Crystal record: Ca3MgNb2N6 (P1)

This crystal was derived from Ca2NbN3 (C2/c; itself a constructed crystal) by replacing 25% of the Ca by Mg in an ordered pattern.

We optimised the atoms and lattice with plane-wave r2SCAN in VASP. We then ran the hybrid HSE06 (VASP) on the result. For comparison we relaxed it with PBEsol (VASP).

Computing times, on virtual CPUs of a shared Intel Xeon server
Method | k-points | One run
r2SCAN (VASP) | 4×4×5 | 5 min on 2 CPUs
PBEsol (VASP) | 4×4×5 | 5.1 min on 1 CPU
TPSS (VASP) | 4×4×5 | 3.6 min on 4 CPUs
MS1 (VASP) | 4×4×5 | 3.8 min on 4 CPUs
DD-r2SCANH (VASP) | 3×3×3 | 5.3 min on 16 CPUs
HSE06 (VASP) | 3×3×3 | 7.1 min on 16 CPUs
One run is the wall time to compute the 12-atom cell from scratch, at fixed geometry with those k-points, plus any analysis of its bands, orbitals and charges, which differs between methods. One run of DD-r2SCANH (VASP) leaves out the run for its permittivity. Semilocal runs correct the energies, forces and stresses of HSE06 (VASP) for a coarse k-mesh, and a single run's time leaves them out.

The HSE06 k-mesh is coarse, which can put its gap about 0.05 eV off. A review of the runs doubts the band gap from MS1 (VASP), as this method may have relaxed the cell to another structure than the given one.

Property | r2SCAN | HSE06 | PBEsol
Band gap (eV) | 2.12 | 2.77 | 1.39
Formation energy (eV/atom) | −1.373 | n/a | −1.257
Volume per atom (Å³) | 14.87 | n/a | 14.47
Mean static permittivity | n/a | n/a | 21.6
Bulk modulus (GPa) | 97 | n/a | 112

In r2SCAN the gap is indirect; the valence edge is mainly N p; the conduction edge is mainly Nb d and N p.

At 0 K, PBEsol finds no imaginary vibration at the zone centre. Its r2SCAN energy of mixing from Ca2NbN3 and Mg2NbN3 in the C2/c structure is +28 meV/atom.

data_Ca3MgNb2N6
_symmetry_space_group_name_H-M 'P1'
_symmetry_Int_Tables_number 1
_cell_length_a 6.012
_cell_length_b 6.112
_cell_length_c 6.195
_cell_angle_alpha 63.84
_cell_angle_beta 65.63
_cell_angle_gamma 65.58
loop_
_atom_site_label
_atom_site_fract_x
_atom_site_fract_y
_atom_site_fract_z
N1 0.7492 0.1275 0.8693
N2 0.2904 0.8537 0.1017
N3 0.5411 0.2635 0.4369
N4 0.4225 0.6962 0.5695
N5 0.913 0.603 0.6986
N6 0.0452 0.4196 0.2957
Mg1 0.5934 0.9394 0.7585
Ca1 0.4197 0.081 0.2506
Ca2 0.9145 0.2458 0.0979
Ca3 0.0874 0.7553 0.9111
Nb1 0.7574 0.4388 0.5919
Nb2 0.2662 0.5763 0.4183